Relaxed point defects in WNi3Pd3Mo2 (Ama2)

Each is one defect in a periodic cell, named by the atoms that it adds and removes. Nearby atoms may have rearranged, and its site needn't be the most stable one. Unless it was free, the lattice is the bulk crystal's, which may come from another functional.

One Ni vacancy (Mo16Ni23Pd24W8), relaxed in r2SCAN:
71
Lattice="0 9.2759 0 0 -4.6379 8.0764 12.9808 0 0" pbc="T T T"
Pd 1.081 1.499 1.401
Pd 5.394 1.505 1.388
Pd 9.741 1.484 1.382
Pd 7.573 3.146 1.381
Pd 3.192 3.179 1.412
Pd 11.932 3.157 1.401
Pd 1.086 6.078 1.412
Pd 5.412 6.14 1.385
Pd 9.73 6.121 1.378
Pd 3.238 7.786 1.388
Pd 7.577 7.79 1.383
Pd 11.903 7.768 1.389
Ni 1.09 -0.778 2.714
Ni 5.394 -0.764 2.715
Ni 9.74 -0.783 2.712
Ni 3.238 0.783 2.709
Ni 7.58 0.775 2.711
Ni 11.896 0.762 2.708
Ni 5.397 3.879 2.707
Ni 9.735 3.859 2.702
Ni 3.26 5.423 2.719
Ni 7.581 5.412 2.712
Ni 11.875 5.402 2.715
W 3.245 -1.466 3.984
Mo 7.56 -1.466 3.978
Mo 11.909 -1.481 3.981
Mo 1.073 1.472 3.978
Mo 5.406 1.486 3.983
W 9.75 1.473 3.98
W 3.242 3.175 3.973
Mo 7.563 3.166 3.973
Mo 11.928 3.16 3.959
Mo 1.073 6.087 3.961
Mo 5.422 6.117 3.983
W 9.737 6.103 3.98
Pd 1.084 -0.844 5.415
Pd 5.406 -0.82 5.427
Pd 9.732 -0.837 5.419
Pd 3.24 0.837 5.426
Pd 7.575 0.833 5.419
Pd 11.901 0.819 5.427
Pd 1.088 3.803 5.412
Pd 5.401 3.812 5.423
Pd 9.746 3.793 5.415
Pd 3.242 5.473 5.418
Pd 7.577 5.462 5.422
Pd 11.902 5.454 5.417
Ni 1.089 -3.103 6.745
Ni 9.737 -3.106 6.748
Ni 11.881 -1.561 6.746
Ni 9.739 1.533 6.749
Ni 5.396 -3.085 6.753
Ni 3.249 -1.54 6.752
Ni 7.578 -1.547 6.753
Ni 1.091 1.544 6.75
Ni 5.397 1.553 6.753
Ni 3.242 3.104 6.755
Ni 7.584 3.092 6.752
Ni 11.897 3.084 6.754
W 3.236 -3.78 8.025
Mo 7.559 -3.789 8.02
Mo 11.917 -3.796 8.021
Mo 1.064 -0.863 7.996
W 9.743 -0.857 8.021
Mo 5.403 -0.843 8.027
W 3.241 0.847 8.028
Mo 7.56 0.845 8.012
Mo 11.918 0.833 8.024
Mo 1.071 3.781 8.025
Mo 5.414 3.799 8.021
W 9.742 3.784 8.017
